Relaxed crystal structures

ThAu2Si2 (I4/mmm), relaxed in r2SCAN:
{"group": "I4/mmm", "cell": {"a": 4.361, "c": 10.076}, "sites": [["Th", "2a", 0, 0, 0], ["Au", "4d", 0, 0.5, 0.25], ["Si", "4e", 0, 0, 0.3854]]}

YAu2Si2 (I4/mmm), relaxed in r2SCAN:
{"group": "I4/mmm", "cell": {"a": 4.248, "c": 10.183}, "sites": [["Y", "2a", 0, 0, 0], ["Au", "4d", 0, 0.5, 0.25], ["Si", "4e", 0, 0, 0.3875]]}

Y2Au2In (P4/mbm), relaxed in r2SCAN:
{"group": "P4/mbm", "cell": {"a": 7.905, "c": 3.744}, "sites": [["Y", "4h", 0.1693, 0.6693, 0.5], ["Au", "4g", 0.3715, 0.8715, 0], ["In", "2a", 0, 0, 0]]}

Ta2WAu2 (I4/mmm), no spin, relaxed in r2SCAN:
{"group": "I4/mmm", "cell": {"a": 3.335, "c": 15.342}, "sites": [["W", "2a", 0, 0, 0], ["Ta", "4e", 0, 0, 0.4007], ["Au", "4e", 0, 0, 0.1988]]}

Nb2WAu2 (I4/mmm), relaxed in r2SCAN:
{"group": "I4/mmm", "cell": {"a": 3.346, "c": 15.336}, "sites": [["W", "2a", 0, 0, 0], ["Nb", "4e", 0, 0, 0.401], ["Au", "4e", 0, 0, 0.1989]]}

Nb2ReAu2 (I4/mmm), relaxed in r2SCAN:
{"group": "I4/mmm", "cell": {"a": 3.318, "c": 15.336}, "sites": [["Re", "2a", 0, 0, 0], ["Nb", "4e", 0, 0, 0.4025], ["Au", "4e", 0, 0, 0.1991]]}

TaNb2Au2 (I4/mmm), no spin, relaxed in r2SCAN:
{"group": "I4/mmm", "cell": {"a": 3.397, "c": 15.302}, "sites": [["Ta", "2a", 0, 0, 0], ["Nb", "4e", 0, 0, 0.3994], ["Au", "4e", 0, 0, 0.1995]]}

Hf2RuAu2 (I4/mmm), relaxed in r2SCAN:
{"group": "I4/mmm", "cell": {"a": 3.422, "c": 15.275}, "sites": [["Ru", "2a", 0, 0, 0], ["Hf", "4e", 0, 0, 0.3979], ["Au", "4e", 0, 0, 0.1986]]}

Nb2CrAu2 (I4/mmm), relaxed in r2SCAN:
{"group": "I4/mmm", "cell": {"a": 3.251, "c": 15.541}, "sites": [["Cr", "2a", 0, 0, 0], ["Nb", "4e", 0, 0, 0.4076], ["Au", "4e", 0, 0, 0.1955]]}

Nb2MoAu2 (I4/mmm), relaxed in r2SCAN:
{"group": "I4/mmm", "cell": {"a": 3.346, "c": 15.309}, "sites": [["Mo", "2a", 0, 0, 0], ["Nb", "4e", 0, 0, 0.4019], ["Au", "4e", 0, 0, 0.1984]]}

Nb2WAu2 (P4/nmm), relaxed in r2SCAN:
{"group": "P4/nmm", "origin": 2, "cell": {"a": 3.32, "c": 15.694}, "sites": [["W", "2c", 0.25, 0.25, 0.0495], ["Nb", "2c", 0.25, 0.25, 0.851], ["Nb", "2c", 0.25, 0.25, 0.2504], ["Au", "2c", 0.25, 0.25, 0.6525], ["Au", "2c", 0.25, 0.25, 0.4492]]}
